Relaxed surfaces of Mn2LiZn (F-43m)

Miller indices refer to the conventional cell with roughly a = 6.1 Å. A slab's termination, or an adsorbate's site, needn't be the most stable one. Unless it was free, the lattice is the bulk crystal's, which may come from another functional.

A (110) slab (5 Li, 10 Mn and 5 Zn atoms, net moment 0.6 μB), relaxed in r2SCAN:
20
Lattice="4.3203 0 0 0 6.1098 0 0 0 22.9206" pbc="T T F"
Li 0 3.104 6.83
Mn 0 0.007 7.136
Mn 2.16 1.41 7.342
Zn 2.16 4.719 7.37
Mn 0 4.49 9.194
Zn 0 1.569 9.261
Mn 2.16 3.04 9.275
Li 2.16 6.088 9.514
Mn 2.16 1.652 11.46
Li 0 3.088 11.46
Zn 2.16 4.478 11.46
Mn 0 6.077 11.46
Li 2.16 6.088 13.407
Mn 2.16 3.04 13.646
Zn 0 1.569 13.659
Mn 0 4.49 13.727
Mn 2.16 1.41 15.579
Zn 2.16 4.719 15.55
Mn 0 0.007 15.785
Li 0 3.104 16.091

A (111) slab (3 Li, 6 Mn and 3 Zn atoms, net moment 0.5 μB), relaxed in r2SCAN with the first 4 atoms held:
12
Lattice="4.3203 0 0 -2.1601 3.7415 0 0 0 23.9806" pbc="T T F"
Mn 0 0 10.668
Mn 0 2.494 11.549
Zn 2.16 1.247 12.431
Li 0 0 13.313
Mn 2.16 1.247 7.321
Mn 0 0 8.116
Zn 0 2.494 8.83
Li 2.16 1.247 9.87
Mn 0 2.494 14.271
Mn 2.16 1.247 15.145
Zn 0 0 15.742
Li 0 2.494 16.988

A (331) slab (8 Li, 16 Mn and 8 Zn atoms, net moment 0.4 μB), relaxed in r2SCAN with the first 12 atoms held:
32
Lattice="4.3203 0 0 2.1601 9.4159 0 0 0 25.1431" pbc="T T F"
Mn 4.32 6.938 10.644
Zn 2.16 5.451 10.995
Li 4.32 3.965 11.345
Mn 2.16 2.478 11.695
Mn 4.32 0.991 12.046
Zn 4.32 8.92 12.396
Li 2.16 7.434 12.747
Mn 4.32 5.947 13.097
Mn 2.16 4.46 13.448
Zn 4.32 2.973 13.798
Li 2.16 1.487 14.148
Mn 0 0 14.499
Li 4.323 3.129 7.025
Mn 2.162 1.409 7.746
Mn 4.322 0.026 7.816
Li 2.162 6.394 8.144
Zn 4.322 8.094 8.371
Mn 4.322 4.984 9.087
Mn 2.162 3.55 9.157
Zn 4.323 2.046 9.538
Li 2.161 0.498 10.119
Mn 2.161 8.31 10.196
Mn 4.32 7.936 14.845
Zn 2.16 6.51 15.222
Li 4.32 4.883 15.402
Mn 4.319 1.952 16.204
Mn 2.159 3.32 16.211
Zn 2.159 0.525 16.4
Mn 4.319 6.848 17.127
Li 2.159 8.563 17.175
Zn 4.319 4.096 17.709
Mn 2.159 5.529 17.656

A (100) slab (4 Li, 8 Mn and 4 Zn atoms, net moment 0.1 μB), relaxed in r2SCAN with the first 8 atoms held:
16
Lattice="4.3203 0 0 0 4.3203 0 0 0 24.9722" pbc="T T F"
Li 0 0 10.195
Mn 2.16 2.16 10.195
Mn 2.16 0 11.722
Zn 0 2.16 11.722
Mn 0 0 13.25
Li 2.16 2.16 13.25
Zn 2.16 0 14.777
Mn 0 2.16 14.777
Li 2.16 2.16 6.914
Mn 0 0 7.18
Zn 2.16 0 8.68
Mn 0 2.16 8.711
Li 0 0 16.281
Mn 2.16 2.16 16.329
Zn 0 2.16 17.756
Mn 2.16 0 17.864

A (221) slab (11 Li, 22 Mn and 11 Zn atoms, net moment 0.3 μB), relaxed in r2SCAN with the first 20 atoms held:
44
Lattice="4.3203 0 0 0 12.9609 0 0 0 25.9905" pbc="T T F"
Zn 2.16 5.76 10.704
Mn 0 12.241 10.704
Li 0 4.32 11.213
Mn 2.16 10.801 11.213
Mn 2.16 2.88 11.722
Zn 0 9.361 11.722
Mn 0 1.44 12.232
Li 2.16 7.921 12.232
Zn 2.16 0 12.741
Mn 0 6.48 12.741
Mn 2.16 5.04 13.25
Li 0 11.521 13.25
Zn 0 3.6 13.759
Mn 2.16 10.081 13.759
Li 2.16 2.16 14.268
Mn 0 8.641 14.268
Mn 0 0.72 14.777
Zn 2.16 7.2 14.777
Li 0 5.76 15.286
Mn 2.16 12.241 15.286
Li 0 3.024 7.018
Mn 2.16 1.381 7.886
Li 2.16 6.553 8
Mn 0 0.026 8.164
Zn 2.16 11.726 8.846
Mn 0 5.034 8.893
Li 0 10.048 8.918
Mn 2.16 3.667 9.055
Zn 0 2.218 9.639
Mn 2.16 8.656 9.874
Mn 0 7.254 10.119
Li 2.16 0.779 10.361
Zn 0 10.869 15.814
Mn 2.16 4.203 16.093
Li 2.16 9.284 16.175
Mn 0 2.839 16.259
Zn 2.16 1.443 16.614
Mn 0 7.833 17.19
Mn 2.16 6.497 17.272
Li 0 0.168 17.541
Zn 0 5.086 17.585
Mn 2.16 11.43 17.68
Mn 0 10.188 18.354
Zn 2.16 8.775 18.569
